Relaxed structures: P4/mcc NbTe4(100) on Im-3m Ta(110)

2 cells of NbTe4(100) on 12 of Ta(110), with [010] along [001]; the film is strained by +1.4% and +0.6% in the plane and −0.2% along its normal. The learned potential PET-MAD placed the film on the substrate, for up to three pairs of terminations. DFT then relaxed up to 6 Å on each side of the interface, with the rest of the substrate held and the rest of the film rigid, and the same atoms of each slab alone.

The interface (8 Nb, 60 Ta and 32 Te atoms), relaxed in r2SCAN+rVV10:
100
Lattice="-3.8036 -5.3791 0 11.4108 -8.0687 0 0 0 35.84" pbc="T T F"
Ta 6.657 -10.761 6.939
Ta 2.853 -8.071 6.939
Ta 5.706 -8.071 6.939
Ta 8.559 -8.071 6.939
Ta -0.95 -5.382 6.939
Ta 1.902 -5.382 6.939
Ta 4.755 -5.382 6.939
Ta 7.608 -5.382 6.939
Ta -1.901 -2.692 6.939
Ta 0.951 -2.692 6.939
Ta 3.804 -2.692 6.939
Ta 0.001 -0.003 6.939
Ta 4.755 -9.414 9.144
Ta 7.608 -9.414 9.144
Ta 0.951 -6.725 9.144
Ta 3.804 -6.725 9.144
Ta 6.657 -6.725 9.144
Ta 9.509 -6.725 9.144
Ta -2.852 -4.035 9.144
Ta 0 -4.035 9.144
Ta 2.853 -4.035 9.144
Ta 5.706 -4.035 9.144
Ta -0.951 -1.346 9.144
Ta 1.902 -1.346 9.144
Ta 6.656 -10.758 11.509
Ta 2.853 -8.069 11.509
Ta 5.705 -8.069 11.509
Ta 8.558 -8.069 11.509
Ta -0.951 -5.379 11.509
Ta 1.902 -5.379 11.509
Ta 4.755 -5.379 11.509
Ta 7.607 -5.379 11.509
Ta -1.902 -2.69 11.509
Ta 0.951 -2.69 11.509
Ta 3.804 -2.69 11.509
Ta 0 0 11.509
Ta 7.607 -9.421 13.774
Ta 0.971 -6.72 13.78
Ta 3.819 -6.726 13.836
Ta 9.491 -6.749 13.762
Ta 5.726 -4.052 13.831
Ta -2.846 -4.038 13.806
Ta 2.878 -4.021 13.785
Ta -0.937 -1.359 13.815
Ta 4.753 -9.423 13.865
Ta -1.889 -6.713 13.866
Ta 6.637 -6.743 13.856
Ta 0.015 -4.027 13.864
Ta 6.637 -10.807 15.951
Ta 8.549 -8.121 16.03
Ta 0.067 -8.02 16.023
Ta 1.954 -5.361 16.013
Ta 2.869 -8.076 16.107
Ta -3.784 -5.377 16.144
Ta -1.9 -2.704 16.117
Ta 7.595 -5.476 16.208
Ta 4.772 -5.394 16.242
Ta 5.659 -8.05 16.328
Ta -0.929 -5.313 16.252
Ta 0.995 -2.678 16.262
Te 7.565 -9.517 18.192
Te 9.675 -6.907 18.185
Te 2.939 -4.005 18.174
Te 1.196 -6.76 18.268
Te 3.972 -9.254 18.426
Te -2.483 -6.248 18.42
Te -0.776 -3.349 18.614
Te 5.423 -6.379 18.933
Nb 5.86 -8.82 20.483
Nb 3.059 -7.538 20.488
Nb -0.657 -5.308 20.516
Nb 8.494 -10.775 20.583
Te 8.557 -8.116 21.244
Te 2.033 -5.078 21.453
Te 3.411 -9.939 21.572
Te 0.305 -7.678 21.723
Te -3.106 -5.323 21.679
Te -0.673 -3.025 22.279
Te 5.005 -6.916 22.418
Te 6.64 -10.46 22.611
Te 7.981 -8.728 24.663
Te 3.941 -8.397 24.658
Te 2.275 -4.694 24.663
Te -1.765 -4.363 24.658
Te 6.15 -11.326 25.9
Te 0.445 -7.292 25.9
Te 5.778 -5.804 25.904
Te 0.072 -1.77 25.904
Nb 8.817 -10.583 26.753
Nb 5.966 -8.566 26.756
Nb 3.112 -6.549 26.753
Nb 0.26 -4.532 26.756
Te 3.348 -9.24 27.875
Te 8.579 -7.89 27.876
Te -2.358 -5.205 27.875
Te 2.873 -3.856 27.876
Te 7.026 -10.093 28.953
Te 4.904 -7.043 28.954
Te 1.321 -6.058 28.953
Te -0.801 -3.009 28.954

The strained slab of P4/mcc NbTe4(100) alone (8 Nb and 32 Te atoms), relaxed in r2SCAN+rVV10:
40
Lattice="-3.8036 -5.3791 0 11.4108 -8.0687 0 0 0 24" pbc="T T F"
Te 7.81 -9.152 6.712
Te 4.186 -8.222 6.712
Te 2.102 -5.119 6.705
Te -1.515 -4.185 6.704
Te 6.241 -11.376 7.746
Te 0.53 -7.341 7.743
Te 5.758 -6 7.745
Te 0.058 -1.965 7.742
Nb 8.858 -10.708 8.866
Nb 5.998 -8.687 8.868
Nb 3.139 -6.664 8.867
Nb 0.292 -4.652 8.864
Te 3.312 -9.456 9.709
Te 8.685 -7.917 9.711
Te -2.391 -5.425 9.709
Te 2.976 -3.879 9.711
Te 6.861 -10.498 10.971
Te 5.139 -6.876 10.972
Te 1.152 -6.462 10.971
Te -0.563 -2.843 10.972
Te 8.014 -8.85 13.044
Te 3.974 -8.518 13.04
Te 2.309 -4.816 13.044
Te -1.731 -4.484 13.04
Te 6.183 -11.448 14.281
Te 0.478 -7.413 14.281
Te 5.811 -5.926 14.286
Te 0.106 -1.891 14.286
Nb 8.851 -10.705 15.134
Nb 5.999 -8.688 15.137
Nb 3.145 -6.671 15.134
Nb 0.293 -4.654 15.137
Te 3.381 -9.361 16.256
Te 8.612 -8.011 16.258
Te -2.325 -5.327 16.256
Te 2.906 -3.977 16.258
Te 7.06 -10.214 17.334
Te 4.937 -7.165 17.336
Te 1.354 -6.18 17.334
Te -0.768 -3.13 17.336
